Relaxed structures: SrCuGaN

Superlattices of SrCuGaN and SrCuAlN were built with (100) interfaces. Each has n planes of Ga and then n of Al, and n was varied. Indices refer to the conventional cell of the ordered crystal (P4/nmm). Each stands free: its atoms and lattice relaxed, so the two kinds of layer share one in-plane lattice. The two pure crystals are given unstrained, in the same structure.

SrCuGaN (P4/nmm), relaxed in PBEsol (VASP):
{"group": "P4/nmm", "origin": 2, "cell": {"a": 3.75, "c": 9.568}, "sites": [["Cu", "2a", 0.25, 0.75, 0], ["Ga", "2c", 0.25, 0.25, 0.171], ["N", "2c", 0.25, 0.25, 0.3621], ["Sr", "2c", 0.25, 0.25, 0.6302]]}

SrCuGaN (P4/nmm), relaxed in PBEsol+D3(BJ)-ATM (our DFT code):
{"group": "P4/nmm", "origin": 2, "cell": {"a": 3.697, "c": 9.496}, "sites": [["Cu", "2a", 0.25, 0.75, 0], ["Ga", "2c", 0.25, 0.25, 0.1712], ["N", "2c", 0.25, 0.25, 0.3632], ["Sr", "2c", 0.25, 0.25, 0.6303]]}

SrCuGaN (P4/nmm), relaxed in HSE06 (our DFT code):
{"group": "P4/nmm", "origin": 2, "cell": {"a": 3.771, "c": 9.797}, "sites": [["Cu", "2a", 0.25, 0.75, 0], ["Ga", "2c", 0.25, 0.25, 0.1749], ["N", "2c", 0.25, 0.25, 0.3611], ["Sr", "2c", 0.25, 0.25, 0.6261]]}

SrCuGaN (P4/nmm), relaxed in HSE12s (our DFT code):
{"group": "P4/nmm", "origin": 2, "cell": {"a": 3.768, "c": 9.836}, "sites": [["Cu", "2a", 0.25, 0.75, 0], ["Ga", "2c", 0.25, 0.25, 0.1767], ["N", "2c", 0.25, 0.25, 0.3614], ["Sr", "2c", 0.25, 0.25, 0.6246]]}

Sr2Cu2AlGaN2 (P4mm), 1 + 1 superlattice, relaxed in PBEsol (VASP):
{"group": "P4mm", "cell": {"a": 3.743, "c": 9.632}, "sites": [["Al", "1a", 0, 0, 0.8279], ["Cu", "2c", 0, 0.5, 0.0006], ["Ga", "1b", 0.5, 0.5, 0.1709], ["N", "1a", 0, 0, 0.6418], ["N", "1b", 0.5, 0.5, 0.3609], ["Sr", "1a", 0, 0, 0.3703], ["Sr", "1b", 0.5, 0.5, 0.627]]}

Sr2Cu2AlGaN2 (P4mm), 1 + 1 superlattice, relaxed in PBEsol+D3(BJ)-ATM (our DFT code):
{"group": "P4mm", "cell": {"a": 3.689, "c": 9.564}, "sites": [["Al", "1a", 0, 0, 0.8275], ["Cu", "2c", 0, 0.5, 0.0006], ["Ga", "1b", 0.5, 0.5, 0.1713], ["N", "1a", 0, 0, 0.6411], ["N", "1b", 0.5, 0.5, 0.362], ["Sr", "1a", 0, 0, 0.3701], ["Sr", "1b", 0.5, 0.5, 0.6268]]}

Sr2Cu2AlGaN2 (P4mm), 1 + 1 superlattice, relaxed in HSE06 (our DFT code):
{"group": "P4mm", "cell": {"a": 3.771, "c": 9.798}, "sites": [["Al", "1a", 0, 0, 0.8244], ["Cu", "2c", 0, 0.5, 0.9993], ["Ga", "1b", 0.5, 0.5, 0.174], ["N", "1a", 0, 0, 0.6431], ["N", "1b", 0.5, 0.5, 0.3603], ["Sr", "1a", 0, 0, 0.3743], ["Sr", "1b", 0.5, 0.5, 0.6252]]}

Sr2Cu2AlGaN2 (P4mm), 1 + 1 superlattice, relaxed in HSE12s (our DFT code):
{"group": "P4mm", "cell": {"a": 3.766, "c": 9.836}, "sites": [["Al", "1a", 0, 0, 0.8223], ["Cu", "2c", 0, 0.5, 0.9993], ["Ga", "1b", 0.5, 0.5, 0.176], ["N", "1a", 0, 0, 0.6426], ["N", "1b", 0.5, 0.5, 0.3608], ["Sr", "1a", 0, 0, 0.3759], ["Sr", "1b", 0.5, 0.5, 0.6238]]}

Sr2Cu2AlGaN2 (P21/m), 2 + 2 superlattice, relaxed in PBEsol (VASP):
{"group": "P2_1/m", "cell": {"a": 7.486, "b": 3.742, "c": 9.633, "beta": 90.04}, "sites": [["Al", "2e", 0.3741, 0.25, 0.8288], ["Cu", "2e", 0.1245, 0.25, 0.0004], ["Cu", "2e", 0.3738, 0.75, 0.0003], ["Ga", "2e", 0.1234, 0.75, 0.1718], ["N", "2e", 0.1252, 0.75, 0.3618], ["N", "2e", 0.3755, 0.25, 0.6427], ["Sr", "2e", 0.1253, 0.75, 0.6285], ["Sr", "2e", 0.375, 0.25, 0.3718]]}

Sr2Cu2AlGaN2 (P21/m), 2 + 2 superlattice, relaxed in PBEsol+D3(BJ)-ATM (our DFT code):
{"group": "P2_1/m", "cell": {"a": 7.378, "b": 3.689, "c": 9.559, "beta": 90.02}, "sites": [["Al", "2e", 0.374, 0.25, 0.8285], ["Cu", "2e", 0.1246, 0.25, 0.0005], ["Cu", "2e", 0.3741, 0.75, 0.0004], ["Ga", "2e", 0.1234, 0.75, 0.172], ["N", "2e", 0.1253, 0.75, 0.3629], ["N", "2e", 0.3755, 0.25, 0.642], ["Sr", "2e", 0.1251, 0.75, 0.6287], ["Sr", "2e", 0.375, 0.25, 0.3719]]}

Sr2Cu2AlGaN2 (P21/m), 2 + 2 superlattice, relaxed in HSE06 (our DFT code):
{"group": "P2_1/m", "cell": {"a": 7.555, "b": 3.774, "c": 9.763, "beta": 90.1}, "sites": [["Al", "2e", 0.3748, 0.25, 0.8259], ["Cu", "2e", 0.1258, 0.25, 0.9997], ["Cu", "2e", 0.3744, 0.75, 0.9991], ["Ga", "2e", 0.1235, 0.75, 0.1739], ["N", "2e", 0.1252, 0.75, 0.3608], ["N", "2e", 0.376, 0.25, 0.644], ["Sr", "2e", 0.1254, 0.75, 0.6262], ["Sr", "2e", 0.375, 0.25, 0.3743]]}

Sr2Cu2AlGaN2 (P21/m), 2 + 2 superlattice, relaxed in HSE12s (our DFT code):
{"group": "P2_1/m", "cell": {"a": 7.559, "b": 3.771, "c": 9.782, "beta": 90.03}, "sites": [["Al", "2e", 0.3745, 0.25, 0.8245], ["Cu", "2e", 0.1253, 0.25, 0.9994], ["Cu", "2e", 0.3749, 0.75, 0.9993], ["Ga", "2e", 0.1239, 0.75, 0.175], ["N", "2e", 0.1255, 0.75, 0.3609], ["N", "2e", 0.3757, 0.25, 0.6439], ["Sr", "2e", 0.1252, 0.75, 0.6249], ["Sr", "2e", 0.375, 0.25, 0.3757]]}

SrCuAlN (P4/nmm), relaxed in PBEsol (VASP):
{"group": "P4/nmm", "origin": 2, "cell": {"a": 3.736, "c": 9.692}, "sites": [["Al", "2c", 0.25, 0.25, 0.1721], ["Cu", "2a", 0.25, 0.75, 0], ["N", "2c", 0.25, 0.25, 0.3571], ["Sr", "2c", 0.25, 0.25, 0.6266]]}

SrCuAlN (P4/nmm), relaxed in PBEsol+D3(BJ)-ATM (our DFT code):
{"group": "P4/nmm", "origin": 2, "cell": {"a": 3.682, "c": 9.627}, "sites": [["Al", "2c", 0.25, 0.25, 0.1724], ["Cu", "2a", 0.25, 0.75, 0], ["N", "2c", 0.25, 0.25, 0.3578], ["Sr", "2c", 0.25, 0.25, 0.6264]]}

SrCuAlN (P4/nmm), relaxed in HSE06 (our DFT code):
{"group": "P4/nmm", "origin": 2, "cell": {"a": 3.769, "c": 9.793}, "sites": [["Al", "2c", 0.25, 0.25, 0.1749], ["Cu", "2a", 0.25, 0.75, 0], ["N", "2c", 0.25, 0.25, 0.3562], ["Sr", "2c", 0.25, 0.25, 0.6249]]}

SrCuAlN (P4/nmm), relaxed in HSE12s (our DFT code):
{"group": "P4/nmm", "origin": 2, "cell": {"a": 3.767, "c": 9.816}, "sites": [["Al", "2c", 0.25, 0.25, 0.1767], ["Cu", "2a", 0.25, 0.75, 0], ["N", "2c", 0.25, 0.25, 0.3568], ["Sr", "2c", 0.25, 0.25, 0.6236]]}
